Relaxed structures from a DFT study of an adlayer of atomic Si on Cu(111)

They can include metastable forms and reference structures, such as a clean host or a free molecule. Learned potentials proposed many of the starting structures, and made any amorphous part.

A slab (Cu64Si16), relaxed in rev-vdW-DF2 with the first 32 atoms held:
80
Lattice="10.2041 0 0 -5.102 8.837 0 0 0 22.5" pbc="T T F"
Cu 1.276 0.736 6
Cu 3.826 0.736 6
Cu 6.378 0.736 6
Cu 8.929 0.736 6
Cu 0 2.946 6
Cu 2.551 2.946 6
Cu 5.102 2.946 6
Cu 7.653 2.946 6
Cu -1.276 5.155 6
Cu 1.275 5.155 6
Cu 3.826 5.155 6
Cu 6.378 5.155 6
Cu -2.551 7.364 6
Cu 0 7.364 6
Cu 2.551 7.364 6
Cu 5.102 7.364 6
Cu 0 0 8.083
Cu 2.551 0 8.083
Cu 5.102 0 8.083
Cu 7.653 0 8.083
Cu -1.276 2.209 8.083
Cu 1.275 2.209 8.083
Cu 3.826 2.209 8.083
Cu 6.378 2.209 8.083
Cu -2.551 4.418 8.083
Cu 0 4.418 8.083
Cu 2.551 4.418 8.083
Cu 5.102 4.418 8.083
Cu -3.827 6.628 8.083
Cu -1.276 6.628 8.083
Cu 1.276 6.628 8.083
Cu 3.826 6.628 8.083
Cu -0.02 1.486 10.164
Cu 2.534 1.477 10.164
Cu 5.082 1.486 10.164
Cu 7.636 1.477 10.164
Cu -1.295 3.696 10.164
Cu 1.259 3.686 10.164
Cu 3.807 3.696 10.164
Cu 6.361 3.686 10.164
Cu -2.571 5.905 10.164
Cu -0.017 5.895 10.164
Cu 2.531 5.905 10.164
Cu 5.085 5.895 10.164
Cu -3.846 8.114 10.164
Cu -1.292 8.104 10.164
Cu 1.256 8.114 10.164
Cu 3.81 8.104 10.164
Cu 3.781 0.746 12.262
Cu 8.883 0.746 12.261
Cu 1.223 0.774 12.267
Cu 6.325 0.774 12.267
Cu -0.051 2.983 12.267
Cu 2.508 2.955 12.261
Cu 5.051 2.983 12.266
Cu 7.61 2.955 12.261
Cu -1.328 5.192 12.267
Cu 1.23 5.164 12.262
Cu 3.774 5.192 12.267
Cu 6.332 5.164 12.261
Cu -2.602 7.402 12.267
Cu -0.043 7.374 12.261
Cu 2.5 7.402 12.267
Cu 5.059 7.374 12.261
Si -1.202 2.104 14.349
Si 3.899 2.103 14.35
Si -3.754 6.522 14.348
Si 2.433 0.202 14.412
Si 7.536 0.203 14.41
Si 1.18 2.41 14.406
Si 6.282 2.409 14.405
Si 2.602 4.316 14.35
Si 7.705 4.316 14.351
Si -0.118 4.621 14.411
Si 4.984 4.62 14.411
Si 1.348 6.522 14.35
Si -1.371 6.829 14.406
Si 3.731 6.828 14.406
Si 0.053 8.735 14.351
Si 5.154 8.734 14.35
